Relaxed structures from a DFT study of atomic B adsorbed on Si-terminated C54-TiSi2(111)

They can include metastable forms and reference structures, such as a clean host or a free molecule. Learned potentials proposed many of the starting structures, and made any amorphous part.

A slab (BSi48Ti24), relaxed in rev-vdW-DF2 with the first 30 atoms held:
73
Lattice="11.8869 0 0 -3.2621 11.4608 0 0 0 20" pbc="T T F"
Si 0.07 2.651 6
Si 6.014 2.651 6
Si 2.945 6.471 6
Si 8.889 6.471 6
Si -0.123 10.292 6
Si 5.82 10.292 6
Si 3.042 1.896 6.934
Si 8.986 1.896 6.934
Si -0.026 5.716 6.934
Si 5.917 5.716 6.934
Si 2.849 9.536 6.934
Si 8.792 9.536 6.934
Ti 5.072 0.384 7.256
Ti 11.016 0.384 7.256
Ti 2.004 4.204 7.256
Ti 7.947 4.204 7.256
Ti -1.065 8.024 7.256
Ti 4.879 8.024 7.256
Ti -0.968 3.448 8.19
Ti 4.975 3.448 8.19
Ti 1.907 7.269 8.19
Ti 7.85 7.269 8.19
Ti -1.162 11.089 8.19
Ti 4.782 11.089 8.19
Si 1.062 1.936 8.512
Si 7.005 1.936 8.512
Si 3.937 5.757 8.512
Si 9.88 5.757 8.512
Si 0.868 9.577 8.512
Si 6.812 9.577 8.512
Si 0.952 5.02 9.443
Si 3.997 1.193 9.454
Si 9.941 1.203 9.451
Si 6.874 5.026 9.457
Si -2.123 8.828 9.455
Si 3.803 8.852 9.45
Si 2.91 3.421 9.71
Si 8.866 3.448 9.722
Si -0.143 7.256 9.731
Si 5.795 7.264 9.735
Si 2.733 11.089 9.717
Si 8.683 11.086 9.733
Si -0.044 2.659 10.532
Si 5.879 2.694 10.536
Si 2.809 6.525 10.524
Si -0.258 10.323 10.528
Si 5.7 10.395 10.638
Si 8.81 6.476 10.787
Ti 7.725 8.841 11.039
Ti 2.003 1.167 11.129
Ti 7.907 1.22 11.065
Ti -1.015 4.949 11.077
Ti 4.817 4.971 11.056
Ti 1.799 8.828 11.129
Ti 4.983 0.409 11.895
Ti 10.87 0.422 11.899
Ti 1.888 4.232 11.888
Ti 7.827 4.244 11.891
Ti -1.195 8.068 11.909
Ti 4.782 8.069 11.942
Si 3.858 2.712 12.235
Si 9.779 2.74 12.25
Si 3.791 10.408 12.241
Si 6.573 6.359 12.35
Si 0.74 6.528 12.277
Si -2.344 10.368 12.303
Si 0.217 2.593 12.887
Si 6.203 2.579 12.895
Si 3.091 6.379 12.876
Si 0.016 10.239 12.875
B 6.728 8.151 13.106
Si 6.212 10.06 13.102
Si 8.615 7.519 13.238

A slab (BSi48Ti24), relaxed in rev-vdW-DF2 with the first 30 atoms held:
73
Lattice="11.8869 0 0 -3.2621 11.4608 0 0 0 20" pbc="T T F"
Si 0.07 2.651 6
Si 6.014 2.651 6
Si 2.945 6.471 6
Si 8.889 6.471 6
Si -0.123 10.292 6
Si 5.82 10.292 6
Si 3.042 1.896 6.934
Si 8.986 1.896 6.934
Si -0.026 5.716 6.934
Si 5.917 5.716 6.934
Si 2.849 9.536 6.934
Si 8.792 9.536 6.934
Ti 5.072 0.384 7.256
Ti 11.016 0.384 7.256
Ti 2.004 4.204 7.256
Ti 7.947 4.204 7.256
Ti -1.065 8.024 7.256
Ti 4.879 8.024 7.256
Ti -0.968 3.448 8.19
Ti 4.975 3.448 8.19
Ti 1.907 7.269 8.19
Ti 7.85 7.269 8.19
Ti -1.162 11.089 8.19
Ti 4.782 11.089 8.19
Si 1.062 1.936 8.512
Si 7.005 1.936 8.512
Si 3.937 5.757 8.512
Si 9.88 5.757 8.512
Si 0.868 9.577 8.512
Si 6.812 9.577 8.512
Si 9.935 1.23 9.445
Si 3.981 1.2 9.467
Si 0.934 5.03 9.462
Si 6.853 5.03 9.454
Si -2.123 8.854 9.453
Si 3.791 8.861 9.472
Si 2.917 3.45 9.743
Si 8.857 3.466 9.742
Si -0.137 7.274 9.745
Si 5.765 7.267 9.729
Si 2.743 11.104 9.768
Si 8.655 11.076 9.754
Si 5.688 10.335 10.448
Si -0.065 2.689 10.528
Si 5.882 2.692 10.547
Si 2.815 6.534 10.534
Si 8.785 6.502 10.545
Si -0.228 10.322 10.525
Ti 7.729 8.783 11.015
Ti -1.064 5.004 11.132
Ti 4.86 5.015 11.134
Ti 1.962 1.158 11.162
Ti 7.947 1.173 11.154
Ti 1.826 8.849 11.182
Ti 10.763 0.446 11.897
Ti 4.874 0.451 11.905
Ti 1.858 4.294 11.906
Ti 7.78 4.274 11.907
Ti -1.229 8.097 11.892
Ti 4.83 8.211 11.94
Si 6.708 6.582 12.211
Si 3.789 2.757 12.254
Si 9.723 2.778 12.283
Si 0.742 6.599 12.287
Si -2.542 10.311 12.377
Si 3.599 10.466 12.391
B 5.612 10.625 12.433
Si 0.165 2.629 12.881
Si 6.121 2.612 12.909
Si 9.05 6.399 12.906
Si 3.102 6.514 12.876
Si -0.157 10.321 12.881
Si 7.073 9.807 13.556
